Relaxed structures: P63/m Ti3Se4(10-10) on Fm-3m CaO(100)

3 cells of Ti3Se4(10-10) on 9 of CaO(100), with [1-213] along [011]; the film is strained by +1.1% and −3.1% in the plane and +0.7% along its normal. The learned potential PET-MAD placed the film on the substrate, for up to three pairs of terminations. DFT then relaxed up to 6 Å on each side of the interface, with the rest of the substrate held and the rest of the film rigid, and the same atoms of each slab alone.

The strained slab of P63/m Ti3Se4(10-10) alone (48 Se and 36 Ti atoms), relaxed in r2SCAN+rVV10:
84
Lattice="-10.1675 0 0 -3.3892 -10.1675 0 0 0 32" pbc="T T F"
Se -8.702 -10.103 6.939
Se -7.591 -6.707 6.941
Se -6.496 -3.306 6.946
Ti -7.918 -8.476 8.552
Ti -6.793 -5.084 8.552
Ti -5.662 -1.699 8.553
Se -9.809 -7.738 9.968
Se -8.681 -4.348 9.97
Se -7.549 -0.957 9.969
Se -6.406 -7.13 10.199
Se -5.275 -3.742 10.197
Se -4.147 -0.351 10.201
Se -3.069 -8.318 10.394
Se -1.94 -4.928 10.393
Se -0.809 -1.539 10.393
Ti -5.289 -9.429 10.647
Ti -4.159 -6.042 10.647
Ti -3.028 -2.65 10.646
Ti -11.086 -9.172 11.613
Ti -9.957 -5.785 11.613
Ti -8.827 -2.394 11.613
Ti -8.089 -8.402 11.753
Ti -6.959 -5.013 11.752
Ti -5.829 -1.625 11.753
Ti -3.696 -8.165 12.901
Ti -2.566 -4.777 12.901
Ti -1.436 -1.387 12.901
Se -5.965 -9.261 13.051
Se -11.547 -7.103 13.132
Se -4.836 -5.871 13.051
Se -10.417 -3.713 13.132
Se -3.706 -2.482 13.05
Se -9.288 -0.324 13.132
Se -9.369 -9.844 13.389
Se -8.24 -6.455 13.389
Se -7.11 -3.066 13.389
Ti -11.397 -9.047 14.857
Ti -10.268 -5.657 14.857
Ti -9.138 -2.268 14.857
Se -3.556 -8.232 15.544
Se -2.426 -4.843 15.544
Se -1.297 -1.454 15.544
Se -9.922 -7.661 16.396
Se -8.792 -4.271 16.396
Se -7.662 -0.882 16.396
Ti -12.248 -6.84 17.083
Ti -11.118 -3.45 17.083
Ti -9.988 -0.061 17.083
Se -5.233 -9.436 18.553
Se -4.103 -6.047 18.553
Se -2.974 -2.658 18.553
Se -12.117 -8.786 18.816
Se -10.987 -5.396 18.816
Se -9.857 -2.007 18.816
Se -8.687 -10.001 19.003
Se -7.557 -6.612 19.003
Se -6.427 -3.222 19.003
Ti -9.817 -7.714 19.076
Ti -8.688 -4.324 19.076
Ti -7.558 -0.935 19.076
Ti -5.385 -7.484 20.213
Ti -4.255 -4.095 20.213
Ti -3.126 -0.705 20.213
Ti -3.563 -10.101 20.349
Ti -2.434 -6.712 20.349
Ti -1.304 -3.323 20.349
Ti -9.353 -9.832 21.331
Ti -8.223 -6.443 21.331
Ti -7.094 -3.054 21.331
Se -10.437 -7.565 21.6
Se -9.307 -4.176 21.6
Se -8.177 -0.787 21.6
Se -7.097 -8.748 21.843
Se -5.968 -5.359 21.843
Se -4.838 -1.969 21.843
Se -3.665 -8.168 22.002
Se -2.535 -4.779 22.002
Se -1.405 -1.39 22.002
Ti -5.52 -7.428 23.452
Ti -4.391 -4.039 23.452
Ti -3.261 -0.65 23.452
Se -5.853 -9.192 25.074
Se -4.723 -5.803 25.074
Se -3.593 -2.414 25.074
